Relaxed surfaces of MoWTe4 (P-6m2)

Miller indices refer to the conventional cell with roughly a = 3.5 Å, c = 13.7 Å. A slab's termination, or an adsorbate's site, needn't be the most stable one. Unless it was free, the lattice is the bulk crystal's, which may come from another functional.

A (0001) slab (1 Mo, 4 Te and 1 W atoms), relaxed in r2SCAN+rVV10 with the first 2 atoms held:
6
Lattice="3.5448 0 0 -1.7724 3.0699 0 0 0 25.6047" pbc="T T F"
Te 1.772 1.023 10.963
Te 0 2.047 14.649
Te 1.772 1.023 7.37
W 0 0 9.167
Mo 0 0 16.442
Te 0 2.047 18.235

A (11-28) slab (9 Mo, 36 Te and 9 W atoms), relaxed in r2SCAN+rVV10 with the first 18 atoms held:
54
Lattice="6.1398 0 0 0 20.3169 0 0 0 27.4026" pbc="T T F"
W 0 0.263 12.432
Te 1.023 2.786 12.416
Mo 0 10.421 12.432
Te 5.117 12.942 12.414
Te 1.023 18.056 12.448
Te 5.117 7.9 12.45
Te 4.093 1.549 13.686
Te 2.047 6.663 13.719
Mo 3.07 9.184 13.701
Te 2.047 11.705 13.683
Te 4.093 16.819 13.717
W 3.07 19.343 13.701
Te 1.023 0.312 14.955
Te 5.117 5.426 14.989
Mo 0 7.947 14.971
Te 5.117 10.468 14.953
Te 1.023 15.582 14.986
W 0 18.106 14.971
Te 5.585 13.965 7.432
Te 0.676 2.836 7.48
Te 2.309 11.744 8.53
Te 3.715 1.72 8.615
Te 1.371 6.15 9.357
Te 5.573 15.738 9.447
W 1.97 3.741 9.588
Mo 4.108 13.381 9.706
Te 5.205 10.725 9.862
Mo 0.532 13.19 9.87
Te 0.988 20.224 9.897
W 6.036 2.32 9.964
W 2.957 1.363 11.209
Te 4.182 3.96 11.161
Te 2.025 9.105 11.175
Mo 2.935 11.612 11.248
Te 4.094 19.237 11.186
Te 2.298 14.365 11.417
Te 2.298 4.004 15.986
Mo 2.935 6.756 16.155
Te 2.025 9.263 16.228
Te 4.182 14.408 16.242
W 2.957 17.005 16.194
Te 4.094 19.448 16.217
W 6.036 16.049 17.439
Mo 0.532 5.178 17.532
Te 5.205 7.643 17.54
Te 0.988 18.461 17.505
Mo 4.108 4.987 17.697
W 1.97 14.627 17.814
Te 5.573 2.63 17.956
Te 1.371 12.218 18.045
Te 3.715 16.648 18.788
Te 2.309 6.624 18.873
Te 0.676 15.532 19.922
Te 5.585 4.403 19.97

A (10-14) slab (10 Mo, 40 Te and 10 W atoms), relaxed in r2SCAN+rVV10 with the first 24 atoms held:
60
Lattice="7.0897 0 0 0 19.0398 0 0 0 26.4706" pbc="T T F"
Te 0 11.07 12.096
Te 3.545 11.07 12.096
Te 1.772 15.79 12.062
Te 5.317 15.79 12.062
W 1.772 3.58 12.47
W 5.317 3.58 12.47
Mo 1.772 13.1 12.47
Mo 5.317 13.1 12.47
Te 0 5.613 12.847
Te 3.545 5.613 12.847
Te 1.772 0.887 12.875
Te 5.317 0.887 12.875
Te 1.772 9.09 14.442
Te 5.317 9.09 14.442
Te 0 13.81 14.408
Te 3.545 13.81 14.408
W 0 1.6 14.816
W 3.545 1.6 14.816
Mo 0 11.12 14.816
Mo 3.545 11.12 14.816
Te 1.772 3.633 15.193
Te 5.317 3.633 15.193
Te 0 17.947 15.222
Te 3.545 17.947 15.222
Te 3.544 8.83 6.271
Te 0 18.36 6.375
Te 7.089 8.792 7.22
Te 3.545 15.227 7.329
Te 0 14.757 7.373
Mo 1.453 16.9 8.014
Mo 5.636 16.9 8.014
Te 1.769 4.891 8.107
Te 5.32 4.89 8.107
W 2.219 7.447 8.067
W 4.868 7.446 8.067
Te 3.545 17.861 9.547
Te 1.798 13.085 9.752
Te 5.291 13.085 9.752
Te 0 17.867 10.018
W 0 5.632 10.121
W 3.544 5.591 10.142
Mo 0 15.139 10.073
Mo 3.545 15.123 10.121
Te 0 2.929 10.502
Te 3.545 2.889 10.512
Te 1.788 7.704 10.609
Te 5.301 7.703 10.609
Te 1.79 11.941 16.8
Te 5.3 11.941 16.8
Mo 2.137 9.372 16.983
Mo 4.953 9.372 16.983
W 1.881 18.962 16.967
W 5.208 18.962 16.967
Te 0 7.388 17.223
Te 0 1.774 17.582
Te 3.545 1.896 17.629
Te 3.545 7.877 18.615
Te 0 9.435 18.945
Te 2.059 17.275 18.874
Te 5.031 17.275 18.874

A (10-13) slab (10 Mo, 40 Te and 10 W atoms), relaxed in r2SCAN+rVV10 with the first 24 atoms held:
60
Lattice="7.0897 0 0 1.7724 17.2204 0 0 0 27.7099" pbc="T T F"
W 1.772 4.506 12.031
W 5.317 4.506 12.031
Te 3.545 6.571 12.128
Te 7.09 6.571 12.128
Te 3.545 14.904 12.558
Te 7.09 14.904 12.558
Te 1.772 1.893 12.8
Te 5.317 1.893 12.8
Te 1.772 10.233 13.234
Te 5.317 10.233 13.234
Mo 3.545 12.295 13.328
Mo 7.09 12.295 13.328
W 3.545 2.864 14.625
W 7.09 2.864 14.625
Te 1.772 4.929 14.722
Te 5.317 4.929 14.722
Te 1.772 13.263 15.152
Te 5.317 13.263 15.152
Te 3.545 0.251 15.394
Te 7.09 0.251 15.394
Te 3.545 8.591 15.828
Te 7.09 8.591 15.828
Mo 1.772 10.653 15.922
Mo 5.317 10.653 15.922
Te 1.772 16.645 6.56
Te 1.789 5.345 7.563
Te 5.303 5.439 7.564
Te 5.317 13.691 7.94
Te 1.774 13.209 8.05
Mo 3.216 15.429 8.395
Mo 7.42 15.428 8.396
Te 5.32 8.209 9.326
Te 1.772 8.233 9.399
W 3.525 6.094 9.457
W 7.112 6.196 9.487
Te 5.318 16.599 9.767
Te 3.546 3.503 10.211
Te 7.091 3.556 10.159
Te 1.773 16.687 10.242
Te 3.57 11.905 10.64
Te 7.065 11.901 10.64
Mo 1.77 13.993 10.667
Mo 5.32 13.966 10.73
W 5.563 1.512 17.12
W 1.565 1.374 17.152
Te 3.477 3.354 17.298
Te 7.164 3.644 17.297
Te 3.532 11.724 17.79
Te 7.115 11.684 17.775
Te 3.262 15.742 17.864
Mo 3.192 9.198 18.311
Mo 7.459 9.173 18.311
W 3.687 0.149 18.404
Te 5.315 7.255 18.816
W 8.287 17.137 18.83
Te 6.663 15.079 19.026
Te 1.632 1.267 19.901
Te 5.172 1.899 19.904
Te 1.79 7.942 20.133
Te 5.329 9.514 20.248
